Relaxed crystal structures

K2AgSb (Cmcm), relaxed in r2SCAN:
{"group": "Cmcm", "cell": {"a": 10.481, "b": 8.338, "c": 6.263}, "sites": [["K", "8g", 0.1715, 0.6477, 0.25], ["Ag", "4a", 0, 0, 0], ["Sb", "4c", 0, 0.2641, 0.25]]}
